Relaxed structures from a DFT study of these cases:
- pyrrole adsorbed on amorphous Al2O3 with 7.2 OH per nm²
- the reaction OH* + pyrrole → NC4H4* + H2O on amorphous Al2O3 with 7.2 OH per nm²
- the reaction pyrrole → NC4H4* + H* (by N-H scission) on amorphous Al2O3 with 7.2 OH per nm²

They can include metastable forms and reference structures, such as a clean host or a free molecule. Learned potentials proposed many of the starting structures, and made any amorphous part.

A slab (Al36H14O61), relaxed in r2SCAN+rVV10 with the first 52 atoms held:
111
Lattice="10.3634 0 0 -0.0736 10.699 0 0 0 30" pbc="T T F"
H 0.559 4.656 6
H 9.607 0.713 6.199
H 5.632 10.403 6.731
O 0.467 5.129 6.829
O 9.748 10.666 6.761
H 9.216 6.821 7.071
O 5.081 10.394 7.52
H 5.85 3.325 7.611
H 1.074 0.032 7.696
O 8.667 6.339 7.703
O 9.895 2.857 7.856
O 7.309 9.059 7.923
O 7.394 1.112 8.008
O 5.21 2.731 8.013
O 2.407 3.369 8.13
Al 9.449 4.684 8.081
Al 1.776 5.05 8.104
O 2.843 6.349 8.106
Al 8.641 10.293 8.097
O 1.708 0.529 8.281
Al 1.059 2.227 8.485
Al 5.694 1.061 8.626
O 7.882 4.029 8.639
O 9.609 8.793 8.656
Al 8.473 2.212 8.85
Al 5.698 9.097 8.78
Al 8.071 7.672 8.858
O 3.776 9.044 9.201
Al 3.864 3.176 9.336
O 0.419 4.942 9.326
O 9.387 0.712 9.424
Al 3.141 7.388 9.432
O 4.031 1.361 9.509
O 6.329 7.542 9.528
Al 2.936 10.63 9.5
O 5.972 10.427 9.972
Al 6.879 4.149 10.114
O 0.801 2.328 10.245
O 5.134 4.168 10.174
Al 10.305 8.272 10.16
O 1.593 7.613 10.329
O 9.011 7.104 10.36
O 7.605 2.534 10.503
O 2.728 4.054 10.619
Al 0.226 0.58 10.739
O 4.096 6.629 10.674
Al 0.954 4.024 10.781
O 1.936 10.629 10.955
O 7.274 5.504 11.122
Al 5.875 6.843 11.183
O 9.971 9.604 11.252
Al 4.009 4.947 11.604
Al 5.878 10.121 11.641
Al 8.893 5.927 11.706
O 10.07 4.555 11.958
Al 8.005 1.817 12.093
Al 1.992 7.278 12.08
O 9.727 1.316 12.2
O 6.366 8.452 12.194
O 4.38 10.546 12.499
O 6.87 0.553 12.585
O 2.478 5.653 12.567
O 5.236 5.974 12.619
O 0.284 7.436 12.673
Al 2.546 10.401 12.687
O 4.49 3.604 12.811
Al 10.099 9.14 12.902
O 2.75 8.532 13.066
O 7.601 3.119 13.176
O 2.298 1.444 13.296
O 8.629 5.929 13.514
O 0.889 10.241 13.525
Al 0.37 1.227 13.716
Al 3.503 2.55 13.798
Al 6.011 3.341 13.812
Al 9.706 4.349 13.835
Al 7.072 8.514 13.872
Al 5.358 0.234 14.038
O 8.82 8.613 13.955
Al 2.26 5.396 14.298
Al 5.146 6.152 14.321
O 0.223 2.89 14.364
O 5.055 1.912 14.497
Al 9.957 7.052 14.458
O 0.562 5.527 14.556
H 1.613 3.338 14.83
O 2.577 3.715 14.804
O 6.5 7.151 14.803
O 6.614 9.986 14.793
O 9.407 0.844 14.929
O 6.039 4.726 14.934
O 3.502 6.552 14.884
Al 2.855 8.347 14.933
O 3.88 10.004 14.904
Al 7.656 5.632 15.101
O 0.996 8.054 15.177
O 8.651 4.157 15.355
Al 8.024 10.663 15.684
Al 9.24 2.508 15.778
O 8.861 6.762 15.944
H 3.899 10.071 15.876
H 0.866 8.335 16.092
O 7.598 1.603 16.291
H 8.564 7.605 16.346
O 3.038 8.597 16.689
O 8.414 9.421 16.835
H 7.061 1.845 17.045
O 10.133 2.42 17.252
H 3.139 7.849 17.275
H 8.967 9.652 17.583
H 0.12 3.214 17.652

A slab (Al36C4H17NO60), relaxed in r2SCAN+rVV10 with the first 52 atoms held:
118
Lattice="10.3634 0 0 -0.0736 10.699 0 0 0 30" pbc="T T F"
H 0.559 4.656 6
H 9.607 0.713 6.199
H 5.632 10.403 6.731
O 0.467 5.129 6.829
O 9.748 10.666 6.761
H 9.216 6.821 7.071
O 5.081 10.394 7.52
H 5.85 3.325 7.611
H 1.074 0.032 7.696
O 8.667 6.339 7.703
O 9.895 2.857 7.856
O 7.309 9.059 7.923
O 7.394 1.112 8.008
O 5.21 2.731 8.013
O 2.407 3.369 8.13
Al 9.449 4.684 8.081
Al 1.776 5.05 8.104
O 2.843 6.349 8.106
Al 8.641 10.293 8.097
O 1.708 0.529 8.281
Al 1.059 2.227 8.485
Al 5.694 1.061 8.626
O 7.882 4.029 8.639
O 9.609 8.793 8.656
Al 8.473 2.212 8.85
Al 5.698 9.097 8.78
Al 8.071 7.672 8.858
O 3.776 9.044 9.201
Al 3.864 3.176 9.336
O 0.419 4.942 9.326
O 9.387 0.712 9.424
Al 3.141 7.388 9.432
O 4.031 1.361 9.509
O 6.329 7.542 9.528
Al 2.936 10.63 9.5
O 5.972 10.427 9.972
Al 6.879 4.149 10.114
O 0.801 2.328 10.245
O 5.134 4.168 10.174
Al 10.305 8.272 10.16
O 1.593 7.613 10.329
O 9.011 7.104 10.36
O 7.605 2.534 10.503
O 2.728 4.054 10.619
Al 0.226 0.58 10.739
O 4.096 6.629 10.674
Al 0.954 4.024 10.781
O 1.936 10.629 10.955
O 7.274 5.504 11.122
Al 5.875 6.843 11.183
O 9.971 9.604 11.252
Al 4.009 4.947 11.604
Al 5.883 10.1 11.638
Al 8.884 5.915 11.701
O 10.062 4.547 11.938
Al 8.035 1.834 12.091
Al 2.01 7.185 12.073
O 9.744 1.295 12.208
O 6.398 8.46 12.203
O 6.881 0.563 12.573
O 5.282 5.96 12.598
Al 2.566 10.438 12.649
O 4.423 10.546 12.582
O 2.555 5.649 12.719
O 0.328 7.466 12.694
O 4.547 3.573 12.759
O 2.779 8.573 12.879
Al 10.134 9.157 12.893
O 7.614 3.112 13.179
O 2.323 1.446 13.273
O 8.639 5.946 13.495
O 0.941 10.22 13.561
Al 0.391 1.217 13.734
Al 3.527 2.571 13.761
Al 6.03 3.386 13.803
Al 9.751 4.355 13.826
Al 7.132 8.533 13.881
Al 5.557 0.351 13.96
O 8.881 8.638 13.971
Al 5.224 6.201 14.285
O 0.234 2.877 14.361
Al 10.003 7.06 14.436
O 5.081 1.935 14.501
O 0.555 5.534 14.49
Al 2.873 8.341 14.624
Al 2.291 5.467 14.729
H 1.688 3.33 14.834
O 2.638 3.688 14.795
O 3.659 6.759 14.827
O 6.577 7.173 14.8
O 6.648 10.007 14.8
O 9.412 0.828 14.913
O 6.07 4.762 14.92
Al 7.707 5.648 15.1
O 3.767 9.807 15.084
O 8.681 4.163 15.347
O 1.217 7.968 15.283
Al 8.061 10.668 15.734
Al 9.274 2.51 15.778
O 8.922 6.784 15.922
H 3.692 10.115 15.993
H 1.334 7.414 16.093
O 7.622 1.612 16.303
H 8.631 7.621 16.344
N 2.142 5.702 16.67
O 8.395 9.402 16.863
H 0.102 5.136 16.966
H 7.156 1.855 17.104
H 4.163 6.181 17.213
O 10.13 2.348 17.257
C 1.06 5.301 17.431
H 0.364 3.024 17.586
C 3.186 5.878 17.558
H 9.029 9.564 17.564
C 1.412 5.231 18.763
C 2.778 5.596 18.843
H 0.758 4.969 19.581
H 3.387 5.656 19.732
